Relaxed point defects in Sr3Ba3In2Ir2O12 (R32)

Each is one defect in a periodic cell, named by the atoms that it adds and removes. Nearby atoms may have rearranged, and its site needn't be the most stable one. Unless it was free, the lattice is the bulk crystal's, which may come from another functional.

Ir in place of one O atom (Ba9In6Ir7O35Sr9, charge -2, atomic moments summing to 0.6 μB), loosely relaxed in r2SCAN:
66
Lattice="4.9395 -8.5554 0 -4.9395 -8.5554 0 0 0 -11.7422" pbc="T T T"
O 0.624 -12.862 -11.42
O -1.504 -11.31 -11.366
O 0.983 -10.227 -11.373
Sr -1.092 -8.731 -11.291
Ir 0.034 -5.665 -10.699
O 4.036 -9.871 -10.193
O -0.669 -15.645 -10.138
Ba -3.1 -6.081 -9.881
In 0.034 -11.518 -9.799
O -3.148 -8.779 -9.822
Ba 1.878 -8.266 -9.763
Ba 1.332 -2.846 -9.799
O -0.619 -7.144 -9.287
O 1.652 -5.569 -9.326
O -0.912 -4.359 -9.326
Ir 0.01 -0.029 -8.768
O 0.639 -10.044 -8.25
O 0.924 -12.739 -8.212
O -1.544 -11.623 -8.206
Sr -1.297 -14.287 -7.817
Sr 3.139 -11.135 -7.812
In 0.022 -5.678 -7.813
Sr -1.825 -8.858 -7.748
O 3.337 -8.408 -7.469
O -4.053 -7.328 -7.398
O 0.606 -1.452 -7.403
Ir 0.005 -11.448 -6.869
O -0.945 -6.991 -6.306
O 1.623 -5.865 -6.288
O -0.664 -4.208 -6.295
Ba 1.276 -8.562 -5.915
Ba -3.127 -5.423 -5.879
In 4.881 -8.573 -5.829
Ba 1.808 -3.165 -5.832
O -0.671 -12.899 -5.478
O 1.611 -11.27 -5.502
O -0.945 -10.116 -5.543
Ir -0.002 -5.679 -4.923
O 0.553 -15.675 -4.297
O -4.068 -9.833 -4.268
O 3.283 -8.751 -4.348
In 0.003 -11.436 -3.972
Sr -1.768 -8.265 -4.026
Sr 3.08 -6.026 -3.882
Sr -1.315 -2.823 -3.882
O 0.62 -7.129 -3.611
O -1.576 -5.46 -3.636
O 0.879 -4.478 -3.513
Ir 4.88 -8.552 -2.904
O -0.632 -10.038 -2.504
O -0.981 -12.706 -2.398
O 1.593 -11.546 -2.419
Ba 1.252 -14.145 -2.058
Ba 1.739 -8.843 -1.978
Ba -3.131 -11.108 -1.931
In -0.149 -5.843 -1.93
O 3.812 -7.174 -1.655
O -0.809 -1.539 -1.635
Ir -2.869 -8.111 -1.392
Ir 0.004 -11.425 -1.039
O 0.903 -6.985 -0.283
O -1.541 -5.611 -0.268
O 0.71 -4.316 -0.342
In -0.002 -17.105 0
Sr 3.107 -5.453 -0.045
Sr -1.787 -3.104 -0.027

Ir in place of one Ba atom (Ba8In6Ir7O36Sr9, charge +1), loosely relaxed in r2SCAN:
66
Lattice="4.9395 -8.5554 0 -4.9395 -8.5554 0 0 0 -11.7422" pbc="T T T"
Sr -1.375 -8.555 -11.739
In 4.862 -8.567 -11.741
O 0.63 -12.861 -11.405
O -1.531 -11.278 -11.356
O 0.897 -10.192 -11.394
Ir -0.013 -5.725 -10.726
O -0.731 -15.67 -10.181
O 3.997 -9.9 -10.187
O -3.429 -8.705 -10.18
In 0.043 -11.455 -9.788
Ba 1.75 -8.273 -9.835
Ba -3.128 -6.019 -9.769
Ba 1.362 -2.88 -9.761
O -0.682 -7.196 -9.367
O 1.592 -5.57 -9.355
O -0.912 -4.446 -9.362
Ir 4.884 -8.569 -8.823
O 1.019 -12.634 -8.158
O 0.693 -10.003 -8.236
O -1.447 -11.659 -8.114
Sr 3.196 -11.252 -7.949
Sr -1.356 -14.252 -7.796
In 0.039 -5.773 -7.784
Sr -1.532 -8.84 -7.724
O 3.243 -8.343 -7.586
O -4.117 -7.272 -7.473
O 0.737 -1.409 -7.537
Ir 0.111 -11.326 -6.825
O -0.668 -4.24 -6.287
O -0.966 -6.98 -6.249
O 1.618 -5.821 -6.235
Ba -3.102 -11.728 -5.876
Ir 2.619 -9.08 -5.917
In -4.602 -8.637 -5.879
Ba -3.12 -5.402 -5.855
O 1.763 -10.892 -5.6
O -0.921 -10.091 -5.489
O -0.573 -12.816 -5.444
Ir 0.001 -5.689 -4.899
O 0.612 -15.769 -4.271
O -4.089 -9.888 -4.219
O 3.185 -8.612 -4.088
Sr -1.544 -8.226 -4.004
Sr 2.995 -6.016 -3.971
In -0.106 -11.358 -3.904
Sr -1.284 -2.92 -3.906
O -1.57 -5.509 -3.564
O 0.618 -7.056 -3.489
O 0.891 -4.412 -3.542
Ir 4.86 -8.596 -2.913
O 1.514 -11.572 -2.483
O -0.993 -12.721 -2.383
O -0.733 -9.94 -2.335
Ba 1.27 -14.27 -1.997
Ba -3.151 -11.122 -1.929
Ba 1.708 -8.86 -1.926
In -0.027 -5.682 -1.936
O -3.448 -8.424 -1.571
O 3.948 -7.274 -1.556
O -0.745 -1.48 -1.55
Ir -0.028 -11.435 -1.011
O 0.87 -6.976 -0.361
O -1.572 -5.874 -0.352
O 0.615 -4.291 -0.332
Sr 3.097 -5.444 -0.014
Sr -1.817 -3.168 -0.001

Ir in place of one Sr atom (Ba9In6Ir7O36Sr8, charge +1), loosely relaxed in r2SCAN:
66
Lattice="4.9395 -8.5554 0 -4.9395 -8.5554 0 0 0 -11.7422" pbc="T T T"
Ir -2.046 -7.925 -11.469
O 0.723 -12.898 -11.411
O -1.501 -11.45 -11.396
O 1.034 -10.288 -11.402
Ir -0.002 -5.711 -10.791
O -3.36 -8.781 -10.257
O -0.711 -15.659 -10.173
O 3.987 -9.871 -10.15
Ba 1.692 -8.292 -9.873
In -0.008 -11.362 -9.827
Ba 1.335 -2.878 -9.824
O -0.858 -7.305 -9.737
Ba -3.218 -5.888 -9.636
O 1.536 -5.561 -9.367
O -0.967 -4.432 -9.373
Ir -4.927 -8.536 -8.826
O 0.904 -12.588 -8.168
O -1.545 -11.534 -8.204
O 0.618 -9.934 -8.19
Sr -1.773 -8.859 -7.861
Sr -1.354 -14.222 -7.814
Sr 3.121 -11.084 -7.821
In 0.012 -5.59 -7.822
O 3.444 -8.405 -7.503
O -4.031 -7.277 -7.455
O 0.676 -1.391 -7.489
Ir -0.003 -11.354 -6.838
O -0.885 -6.952 -6.42
O 1.615 -5.815 -6.316
O -0.653 -4.186 -6.265
In -4.874 -8.55 -5.854
Ba 1.348 -8.538 -5.878
Ba -3.094 -11.655 -5.844
Ba -3.104 -5.386 -5.829
O -0.654 -12.865 -5.488
O 1.621 -11.223 -5.47
O -0.929 -10.033 -5.466
Ir 0.03 -5.692 -4.941
O 3.465 -8.701 -4.253
O 0.684 -15.688 -4.248
O -3.988 -9.795 -4.239
In 0.028 -11.441 -3.945
Sr -1.747 -8.314 -3.851
Sr 3.17 -5.991 -3.909
Sr -1.289 -2.834 -3.876
O 0.69 -7.131 -3.609
O 0.961 -4.451 -3.581
O -1.473 -5.561 -3.514
Ir -4.925 -8.546 -2.891
O -0.624 -10.069 -2.457
O -0.905 -12.789 -2.391
O 1.651 -11.624 -2.391
Ba 1.332 -14.283 -1.957
In 0.132 -5.711 -2.012
Ba -3.045 -11.079 -1.89
Ba 1.69 -8.879 -1.917
O 3.985 -7.253 -1.553
O -0.714 -1.462 -1.566
O -3.33 -8.479 -1.308
Ir 0.049 -11.495 -1.023
O 1.052 -6.829 -0.385
O 0.542 -4.236 -0.387
O -1.489 -6.128 -0.324
Sr -1.742 -13.983 -0.028
Sr 3.116 -11.681 -0.008
In 4.759 -8.576 -0.001

In in place of one O atom (Ba9In7Ir6O35Sr9, charge +1), loosely relaxed in r2SCAN:
66
Lattice="4.9395 -8.5554 0 -4.9395 -8.5554 0 0 0 -11.7422" pbc="T T T"
Sr 3.09 -5.438 -11.724
Sr -1.811 -3.136 -11.721
O 0.586 -12.854 -11.449
O -1.539 -11.249 -11.361
O 0.998 -10.243 -11.364
Sr -0.901 -8.744 -10.999
Ir -0.016 -5.7 -10.693
O -0.65 -15.67 -10.203
O 4.017 -9.858 -10.192
O -3.347 -8.727 -10.234
In 0.03 -11.546 -9.796
Ba -3.117 -6.018 -9.813
Ba 1.308 -2.871 -9.78
Ba 1.915 -8.242 -9.695
O 1.616 -5.575 -9.342
O -0.933 -4.363 -9.336
O -0.669 -7.132 -9.235
Ir -4.911 -8.565 -8.817
O 0.607 -10.021 -8.276
O 0.917 -12.724 -8.2
O -1.55 -11.609 -8.225
Sr -1.312 -14.25 -7.78
Sr 3.134 -11.14 -7.803
Sr -1.862 -8.867 -7.756
In 0.007 -5.665 -7.793
O 3.424 -8.404 -7.468
O -4.025 -7.327 -7.424
O 0.638 -1.419 -7.438
Ir -0.007 -11.426 -6.883
O -0.953 -7.003 -6.307
O 1.597 -5.856 -6.265
O -0.684 -4.217 -6.26
Ba 1.794 -13.943 -5.876
Ba 1.329 -8.562 -5.932
Ba 1.789 -3.164 -5.85
In 4.911 -8.568 -5.803
O -0.955 -10.091 -5.592
O -0.689 -12.876 -5.481
O 1.577 -11.244 -5.489
Ir -0.026 -5.707 -4.9
O 3.345 -8.73 -4.31
Sr -1.748 -8.234 -4.321
O 0.653 -15.687 -4.227
O -3.986 -9.823 -4.217
In -0.059 -11.388 -3.986
Sr 3.098 -6.049 -3.912
Sr -1.351 -2.8 -3.916
O 0.598 -7.146 -3.587
O -1.58 -5.553 -3.565
O 0.867 -4.509 -3.518
Ir -4.801 -8.545 -2.788
O -0.79 -9.985 -2.483
O -0.984 -12.7 -2.411
O 1.528 -11.506 -2.449
Ba 1.233 -14.05 -2.035
Ba -3.19 -11.305 -1.967
Ba 1.725 -8.844 -1.986
In -0.1 -5.823 -1.915
O 3.942 -7.194 -1.558
O -0.732 -1.522 -1.568
In -2.49 -8.267 -1.533
Ir -0.048 -11.388 -1.036
O 0.871 -7.016 -0.277
O -1.594 -5.688 -0.308
O 0.662 -4.353 -0.322
In 4.792 -8.574 -0.01

In in place of one O atom (Ba9In7Ir6O35Sr9, charge +3), loosely relaxed in r2SCAN:
66
Lattice="4.9395 -8.5554 0 -4.9395 -8.5554 0 0 0 -11.7422" pbc="T T T"
Sr 3.113 -11.641 -11.665
In 4.692 -8.526 -11.728
Sr 3.087 -5.431 -11.7
O 0.665 -12.835 -11.531
O -1.538 -11.323 -11.296
O 0.998 -10.245 -11.282
Sr -0.908 -8.796 -11.081
Ir -0.086 -5.818 -10.761
O -3.411 -8.725 -10.442
O -0.718 -15.627 -10.157
O 3.953 -9.871 -10.156
In 0.04 -11.551 -9.765
Ba -3.152 -6.046 -9.838
Ba 1.276 -2.86 -9.78
Ba 1.879 -8.241 -9.642
O 1.5 -5.514 -9.467
O -1.018 -4.436 -9.426
O -0.667 -7.202 -9.266
Ir -4.908 -8.566 -8.842
O 0.907 -12.716 -8.192
O -1.546 -11.614 -8.199
O 0.617 -10.017 -8.222
Sr -1.313 -14.24 -7.807
Sr 3.135 -11.153 -7.842
Sr -1.801 -8.885 -7.76
In -0.028 -5.675 -7.842
O -3.968 -7.33 -7.489
O 0.682 -1.421 -7.492
O 3.488 -8.406 -7.442
Ir 0.009 -11.429 -6.852
O -0.906 -7.026 -6.323
O 1.596 -5.857 -6.326
O -0.664 -4.23 -6.298
Ba 1.82 -13.951 -5.938
In -4.886 -8.559 -5.854
Ba 1.396 -8.559 -5.897
Ba 1.805 -3.157 -5.877
O -0.656 -12.895 -5.469
O 1.619 -11.253 -5.489
O -0.893 -10.103 -5.489
Ir 0.004 -5.707 -4.94
O 0.674 -15.659 -4.299
Sr -1.757 -8.19 -4.32
O -3.955 -9.781 -4.25
O 3.478 -8.696 -4.177
In -0.025 -11.382 -4.002
Sr 3.097 -5.978 -3.964
Sr -1.314 -2.815 -3.956
O 0.65 -7.149 -3.624
O -1.536 -5.571 -3.553
O 0.901 -4.479 -3.564
Ir -4.798 -8.484 -2.863
O -1.02 -12.507 -2.451
O 1.474 -11.349 -2.459
Ba 1.185 -13.935 -2.144
O -0.996 -9.55 -1.958
Ba 1.777 -8.792 -1.968
In -0.006 -5.83 -1.992
Ba -3.242 -11.253 -1.936
O 4.028 -7.13 -1.565
In -2.584 -8.109 -1.486
O -0.686 -1.423 -1.533
Ir -0.067 -11.306 -0.97
O -1.654 -6.418 -0.49
O 0.413 -4.392 -0.416
O 0.977 -7.007 -0.294

In in place of one O atom (Ba9In7Ir6O35Sr9, charge -1), loosely relaxed in r2SCAN:
66
Lattice="4.9395 -8.5554 0 -4.9395 -8.5554 0 0 0 -11.7422" pbc="T T T"
In 4.894 -8.563 -11.688
O 0.599 -12.871 -11.438
O -1.522 -11.268 -11.382
O 0.995 -10.244 -11.379
Sr -0.967 -8.744 -11.02
Ir 0.009 -5.675 -10.701
O -0.686 -15.596 -10.086
O 3.998 -9.897 -10.139
In 0.032 -11.554 -9.807
Ba -3.098 -6.081 -9.833
Ba 1.332 -2.833 -9.797
O -3.047 -8.79 -9.714
Ba 1.913 -8.246 -9.739
O 1.63 -5.548 -9.351
O -0.922 -4.361 -9.339
O -0.599 -7.114 -9.237
Ir -4.905 -8.577 -8.754
O 0.611 -10.042 -8.288
O 0.933 -12.736 -8.214
O -1.541 -11.656 -8.223
Sr -1.304 -14.276 -7.82
Sr 3.139 -11.129 -7.836
In 0.023 -5.646 -7.801
Sr -1.831 -8.859 -7.682
O 3.338 -8.394 -7.499
O -4.047 -7.323 -7.384
O 0.598 -1.451 -7.399
Ir 0 -11.448 -6.886
O -0.957 -6.969 -6.291
O 1.605 -5.86 -6.274
O -0.671 -4.202 -6.277
Ba 1.276 -8.56 -5.963
Ba 1.804 -13.95 -5.883
Ba 1.802 -3.17 -5.857
In 4.854 -8.567 -5.83
O -0.948 -10.122 -5.564
O -0.676 -12.89 -5.486
O 1.589 -11.254 -5.507
Ir -0.016 -5.68 -4.906
O 3.235 -8.747 -4.399
O 0.587 -15.66 -4.318
O -4.042 -9.83 -4.307
Sr -1.745 -8.247 -4.211
In -0.029 -11.417 -3.99
Sr 3.088 -6.057 -3.918
Sr -1.344 -2.789 -3.93
O 0.588 -7.13 -3.586
O -1.579 -5.482 -3.587
O 0.888 -4.49 -3.514
Ir -4.904 -8.538 -2.922
O 1.556 -11.543 -2.45
O -0.709 -10.035 -2.508
O -0.982 -12.713 -2.415
Ba 1.224 -14.075 -2.042
Ba -3.183 -11.235 -1.984
Ba 1.748 -8.845 -1.993
In -0.125 -5.822 -1.922
O 3.898 -7.181 -1.636
O -0.756 -1.526 -1.648
In -2.744 -8.241 -1.443
Ir -0.025 -11.41 -1.05
O 0.88 -6.998 -0.294
O -1.579 -5.636 -0.305
O 0.683 -4.332 -0.346
Sr 3.109 -5.464 -0.014
Sr -1.783 -3.103 -0.014

In in place of one O atom (Ba9In7Ir6O35Sr9, charge -3, atomic moments summing to 1.1 μB), loosely relaxed in r2SCAN:
66
Lattice="4.9395 -8.5554 0 -4.9395 -8.5554 0 0 0 -11.7422" pbc="T T T"
In 4.519 -8.548 -11.677
O 0.641 -12.869 -11.473
O -1.478 -11.323 -11.368
O 1.015 -10.257 -11.374
Sr -0.936 -8.775 -11.076
Ir 0.035 -5.653 -10.707
O -0.708 -15.448 -9.875
O 3.933 -10.051 -9.89
Ba -3.102 -6.122 -9.915
In 0.052 -11.575 -9.813
Ba 1.329 -2.788 -9.843
O -3.005 -8.784 -9.705
Ba 1.93 -8.231 -9.724
O -0.597 -7.118 -9.27
O 1.621 -5.538 -9.321
O -0.913 -4.387 -9.324
Ir -4.889 -8.577 -8.736
O 0.597 -10.036 -8.291
O 0.945 -12.73 -8.208
O -1.548 -11.658 -8.226
Sr -1.302 -14.26 -7.814
Sr 3.143 -11.147 -7.828
In 0.016 -5.665 -7.807
Sr -1.827 -8.85 -7.674
O 3.356 -8.393 -7.479
O -4.014 -7.307 -7.384
O 0.625 -1.468 -7.393
Ir -0.007 -11.44 -6.887
O -0.972 -6.993 -6.275
O 1.601 -5.881 -6.277
O -0.663 -4.22 -6.27
Ba 1.254 -8.567 -5.97
Ba 1.815 -13.961 -5.897
Ba 1.808 -3.181 -5.87
In 4.885 -8.572 -5.839
O -0.665 -12.886 -5.49
O 1.59 -11.252 -5.519
O -0.968 -10.11 -5.545
Ir -0.016 -5.706 -4.907
O 3.232 -8.768 -4.478
O 0.604 -15.656 -4.331
O -4.012 -9.854 -4.304
In -0.01 -11.393 -3.991
Sr -1.782 -8.274 -3.993
Sr 3.083 -6.036 -3.968
Sr -1.331 -2.805 -3.947
O 0.579 -7.148 -3.577
O -1.567 -5.506 -3.589
O 0.9 -4.503 -3.535
Ir 0.002 -17.105 -2.955
O 1.577 -11.518 -2.461
O -0.651 -9.997 -2.505
O -0.966 -12.67 -2.443
Ba 1.235 -14.086 -2.117
Ba -3.15 -11.22 -1.993
Ba 1.803 -8.838 -1.994
O 3.836 -7.04 -1.891
In -0.085 -5.793 -1.92
O -0.772 -1.665 -1.837
In -3.031 -8.265 -1.158
Ir 0.006 -11.405 -1.057
O 0.881 -6.982 -0.31
O -1.512 -5.52 -0.342
O 0.778 -4.324 -0.331
Sr 3.171 -11.616 -0.022
Sr 3.151 -5.487 -0.031

In in place of one O atom (Ba9In7Ir6O35Sr9, charge +2, atomic moments summing to 0.8 μB), loosely relaxed in r2SCAN:
66
Lattice="4.9395 -8.5554 0 -4.9395 -8.5554 0 0 0 -11.7422" pbc="T T T"
In 4.755 -8.57 -11.722
Sr 3.091 -5.435 -11.705
Sr -1.818 -3.151 -11.707
O 0.597 -12.844 -11.455
O -1.548 -11.256 -11.343
O 0.989 -10.236 -11.338
Sr -0.93 -8.753 -11.016
Ir -0.043 -5.743 -10.717
O -3.379 -8.73 -10.28
O -0.678 -15.666 -10.185
O 3.991 -9.873 -10.177
In 0.033 -11.541 -9.778
Ba -3.141 -6.027 -9.805
Ba 1.297 -2.877 -9.776
Ba 1.897 -8.251 -9.667
O 1.581 -5.569 -9.381
O -0.952 -4.394 -9.373
O -0.681 -7.157 -9.253
Ir -4.917 -8.571 -8.82
O 0.917 -12.716 -8.189
O -1.543 -11.612 -8.212
O 0.61 -10.017 -8.246
Sr -1.318 -14.245 -7.788
Sr 3.134 -11.152 -7.819
Sr -1.845 -8.881 -7.765
In -0.003 -5.675 -7.812
O 0.654 -1.426 -7.458
O 3.441 -8.413 -7.444
O -4.01 -7.328 -7.446
Ir -0.001 -11.424 -6.861
O -0.93 -7.015 -6.322
O 1.595 -5.861 -6.278
O -0.68 -4.231 -6.27
Ba 1.794 -13.933 -5.894
Ba 1.364 -8.565 -5.897
Ba 1.794 -3.167 -5.863
In 0.007 -0.015 -5.833
O -0.936 -10.092 -5.564
O -0.68 -12.862 -5.454
O 1.581 -11.233 -5.464
Ir -0.019 -5.716 -4.914
Sr -1.754 -8.216 -4.371
O 0.664 -15.682 -4.263
O -3.975 -9.814 -4.242
O 3.43 -8.714 -4.214
In -0.07 -11.349 -3.959
Sr 3.106 -6.009 -3.921
Sr -1.342 -2.82 -3.919
O 0.612 -7.154 -3.598
O -1.569 -5.575 -3.565
O 0.87 -4.505 -3.537
Ir -4.793 -8.528 -2.843
O -0.996 -12.651 -2.407
O 1.511 -11.459 -2.441
O -0.844 -9.889 -2.381
Ba 1.22 -14.019 -2.052
Ba -3.21 -11.305 -1.954
Ba 1.753 -8.833 -1.963
In -0.065 -5.821 -1.943
In -2.479 -8.258 -1.575
O 4.002 -7.189 -1.551
O -0.69 -1.486 -1.549
Ir -0.058 -11.363 -1.009
O 0.858 -7.04 -0.281
O -1.606 -5.853 -0.331
O 0.607 -4.38 -0.343

In in place of one Ba atom (Ba8In7Ir6O36Sr9, charge +1), loosely relaxed in r2SCAN:
66
Lattice="4.9395 -8.5554 0 -4.9395 -8.5554 0 0 0 -11.7422" pbc="T T T"
Sr 3.118 -11.694 -11.738
O 0.625 -12.823 -11.398
O -1.549 -11.247 -11.377
O 0.887 -10.147 -11.361
Ir -0.017 -5.71 -10.748
O -0.714 -15.645 -10.187
O 3.976 -9.869 -10.191
O -3.408 -8.702 -10.185
In 0.005 -11.401 -9.784
Ba 1.781 -8.259 -9.762
Ba -3.15 -5.991 -9.797
Ba 1.301 -2.858 -9.775
O -0.711 -7.189 -9.392
O -0.941 -4.422 -9.361
O 1.569 -5.561 -9.312
Ir 4.894 -8.557 -8.811
O 0.954 -12.592 -8.193
O -1.515 -11.603 -8.175
O 0.643 -9.871 -8.07
Sr -1.305 -14.292 -7.837
Sr 3.145 -11.098 -7.844
Sr -1.769 -8.842 -7.796
In -0.022 -5.786 -7.834
O -4.057 -7.272 -7.459
O 0.631 -1.419 -7.455
O 3.312 -8.394 -7.345
Ir 0.03 -11.333 -6.822
O -0.622 -4.282 -6.325
O -0.856 -7.112 -6.247
O 1.631 -6.261 -6.192
Ba 1.824 -13.937 -5.884
In -4.923 -8.557 -5.874
In 1.522 -8.547 -5.862
Ba 1.823 -3.174 -5.87
O 1.626 -10.837 -5.559
O -0.865 -10.001 -5.509
O -0.618 -12.827 -5.427
Ir 0.031 -5.778 -4.933
O 3.314 -8.72 -4.402
O 0.632 -15.692 -4.295
O -4.056 -9.841 -4.288
Sr -1.771 -8.271 -3.958
In -0.023 -11.321 -3.92
Sr 3.151 -6.008 -3.907
Sr -1.306 -2.82 -3.917
O 0.654 -7.251 -3.704
O -1.515 -5.518 -3.579
O 0.952 -4.521 -3.559
Ir 4.894 -8.552 -2.939
O -0.943 -12.685 -2.394
O 1.571 -11.55 -2.441
O -0.71 -9.918 -2.361
Ba 1.301 -14.251 -1.98
Ba -3.149 -11.118 -1.954
Ba 1.781 -8.852 -1.989
In 0.004 -5.709 -1.969
O -3.408 -8.406 -1.566
O 3.975 -7.239 -1.561
O -0.714 -1.467 -1.566
Ir -0.016 -11.399 -1.007
O 0.881 -6.966 -0.394
O -1.55 -5.857 -0.378
O 0.63 -4.289 -0.355
Sr -1.363 -8.555 -0.005
In 4.887 -8.555 -0.005
Sr 3.12 -5.416 -0.015

In in place of one Sr atom (Ba9In7Ir6O36Sr8, charge -1), loosely relaxed in r2SCAN:
66
Lattice="4.9395 -8.5554 0 -4.9395 -8.5554 0 0 0 -11.7422" pbc="T T T"
O 0.67 -12.885 -11.416
O -1.51 -11.392 -11.404
O 1.036 -10.282 -11.405
Ir 0.034 -5.634 -10.709
O -0.691 -15.635 -10.196
O 3.981 -9.85 -10.199
O -3.388 -8.697 -10.193
In 0.012 -11.417 -9.83
Ba 1.74 -8.253 -9.843
Ba -3.092 -6.005 -9.811
Ba 1.331 -2.82 -9.802
O -0.639 -7.064 -9.276
O 1.626 -5.509 -9.326
O -0.925 -4.338 -9.336
Ir 4.907 -8.545 -8.827
O 0.902 -12.671 -8.223
O -1.545 -11.54 -8.215
O 0.635 -9.987 -8.217
Sr -1.797 -8.821 -7.87
Sr -1.316 -14.263 -7.838
Sr 3.121 -11.095 -7.837
In 0.015 -5.654 -7.785
O 3.361 -8.384 -7.455
O -4.048 -7.289 -7.463
O 0.616 -1.412 -7.465
Ir -0.001 -11.405 -6.863
O -0.944 -7.011 -6.261
O 1.614 -5.844 -6.259
O -0.671 -4.215 -6.255
Ba -3.121 -11.687 -5.872
Ba 1.29 -8.552 -5.874
In 4.922 -8.552 -5.874
Ba -3.123 -5.417 -5.878
O -0.67 -12.889 -5.492
O 1.613 -11.26 -5.489
O -0.944 -10.091 -5.486
Ir -0.001 -5.699 -4.885
O 0.617 -15.693 -4.284
O -4.05 -9.819 -4.285
O 3.36 -8.72 -4.295
In 0.015 -11.448 -3.962
Sr -1.799 -8.284 -3.878
Sr 3.122 -6.009 -3.912
Sr -1.316 -2.842 -3.909
O 0.632 -7.118 -3.53
O -1.544 -5.561 -3.535
O 0.906 -4.435 -3.525
Ir 4.906 -8.56 -2.923
O -0.64 -10.038 -2.47
O -0.926 -12.765 -2.414
O 1.627 -11.595 -2.422
Ba 1.331 -14.28 -1.948
Ba -3.091 -11.097 -1.936
Ba 1.739 -8.855 -1.907
In 0.013 -5.687 -1.918
O -3.389 -8.404 -1.558
O -0.692 -1.469 -1.553
O 3.981 -7.254 -1.55
Ir 0.034 -11.47 -1.041
O 1.035 -6.823 -0.343
O -1.511 -5.715 -0.345
O 0.669 -4.219 -0.333
Sr -1.789 -13.971 -0.001
In 4.906 -8.552 -0.003
In -1.418 -8.545 -0.005
Sr -1.793 -3.133 -0.005

In in place of one Ir atom (Ba9In7Ir5O36Sr9, charge -2), loosely relaxed in r2SCAN:
66
Lattice="4.9395 -8.5554 0 -4.9395 -8.5554 0 0 0 -11.7422" pbc="T T T"
Sr -1.777 -14.001 -11.726
Sr 3.138 -11.65 -11.728
Sr -1.36 -8.569 -11.72
O 0.675 -12.803 -11.403
O -1.547 -11.295 -11.402
O 0.868 -10.123 -11.402
Ir -0.001 -5.703 -10.698
O -0.783 -15.298 -9.899
O 3.761 -10.135 -9.908
O -2.985 -8.786 -9.903
In 0.001 -11.406 -9.8
Ba 1.804 -8.245 -9.795
Ba -3.111 -5.999 -9.798
Ba 1.3 -2.864 -9.797
O -0.613 -7.159 -9.314
O 1.561 -5.505 -9.307
O -0.956 -4.449 -9.31
In -0.001 0 -8.968
O 0.917 -12.655 -8.198
O -1.541 -11.579 -8.199
O 0.623 -9.984 -8.197
Sr -1.346 -14.209 -7.79
Sr 3.099 -11.161 -7.788
Sr -1.759 -8.844 -7.794
In -0.006 -5.702 -7.775
O 3.327 -8.319 -7.434
O -3.924 -7.282 -7.432
O 0.595 -1.52 -7.437
Ir -0.001 -11.405 -6.835
O -0.932 -7.009 -6.237
O 1.593 -5.855 -6.238
O -0.671 -4.243 -6.233
In 0 -0.002 -5.962
Ba 1.817 -13.96 -5.866
Ba 1.303 -8.55 -5.865
Ba 1.812 -3.154 -5.868
O -0.655 -12.875 -5.456
O 1.594 -11.236 -5.453
O -0.947 -10.106 -5.455
Ir -0.002 -5.704 -4.871
O 0.625 -15.675 -4.342
O -4.015 -9.816 -4.344
O 3.384 -8.727 -4.343
In -0.003 -11.404 -3.927
Sr -1.81 -8.267 -3.928
Sr 3.129 -5.989 -3.933
Sr -1.318 -2.855 -3.927
O 0.635 -7.124 -3.515
O -1.548 -5.544 -3.513
O 0.91 -4.443 -3.512
Ir 4.938 -8.554 -3.02
O -0.939 -12.7 -2.409
O 1.59 -11.574 -2.406
O -0.654 -9.944 -2.403
Ba 1.302 -14.27 -1.953
Ba -3.132 -11.1 -1.954
Ba 1.827 -8.852 -1.959
In 0.001 -5.704 -1.921
O -3.173 -8.381 -1.798
O 3.903 -7.111 -1.795
O -0.732 -1.615 -1.793
Ir -0.001 -11.407 -1.026
O 0.929 -6.948 -0.34
O -1.541 -5.888 -0.341
O 0.612 -4.275 -0.34
In 0 -17.106 -0.2

In in place of one Ir atom (Ba9In7Ir5O36Sr9, charge -1, atomic moments summing to 0.8 μB), loosely relaxed in r2SCAN:
66
Lattice="4.9395 -8.5554 0 -4.9395 -8.5554 0 0 0 -11.7422" pbc="T T T"
O 0.675 -12.804 -11.405
O -1.546 -11.293 -11.402
O 0.869 -10.124 -11.402
Ir -0.002 -5.702 -10.716
O -0.745 -15.441 -10.052
O 3.873 -10.022 -10.069
O -3.134 -8.746 -10.063
In 0.002 -11.408 -9.802
Ba 1.787 -8.25 -9.789
Ba -3.106 -5.979 -9.791
Ba 1.313 -2.879 -9.791
O -0.643 -7.16 -9.333
O 1.573 -5.529 -9.323
O -0.943 -4.423 -9.328
In 4.938 -8.554 -8.864
O 0.917 -12.655 -8.199
O -1.54 -11.577 -8.201
O 0.622 -9.986 -8.198
Sr -1.341 -14.218 -7.822
Sr 3.104 -11.156 -7.821
Sr -1.765 -8.842 -7.823
In -0.007 -5.702 -7.789
O 3.322 -8.327 -7.428
O -3.928 -7.274 -7.428
O 0.606 -1.521 -7.433
Ir -0.001 -11.406 -6.835
O -0.929 -7.018 -6.254
O 1.601 -5.849 -6.255
O -0.679 -4.239 -6.251
Ba 1.299 -8.55 -5.857
Ba -3.12 -5.403 -5.856
Ba 1.815 -3.156 -5.857
In 0.002 -0.002 -5.929
O -0.659 -12.881 -5.463
O 1.6 -11.238 -5.459
O -0.949 -10.101 -5.461
Ir -0.002 -5.703 -4.886
O 0.624 -15.688 -4.313
O -4.024 -9.809 -4.314
O 3.395 -8.723 -4.315
In -0.004 -11.406 -3.931
Sr -1.817 -8.269 -3.924
Sr 3.134 -5.993 -3.928
Sr -1.318 -2.848 -3.924
O 0.646 -7.117 -3.528
O -1.547 -5.558 -3.526
O 0.897 -4.437 -3.525
Ir 4.938 -8.555 -2.964
O -0.929 -12.718 -2.404
O 1.599 -11.557 -2.403
O -0.673 -9.944 -2.4
Ba 1.313 -14.26 -1.96
Ba -3.129 -11.116 -1.96
Ba 1.811 -8.846 -1.962
In 0.002 -5.704 -1.934
O -3.271 -8.395 -1.657
O 3.962 -7.189 -1.658
O -0.696 -1.527 -1.656
Ir -0.001 -11.407 -1.023
O 0.922 -6.953 -0.346
O -1.542 -5.877 -0.349
O 0.62 -4.278 -0.346
In 4.936 -8.553 -0.064
Sr -1.794 -13.985 -0.011
Sr 3.132 -11.672 -0.013
Sr -1.338 -8.563 -0.009
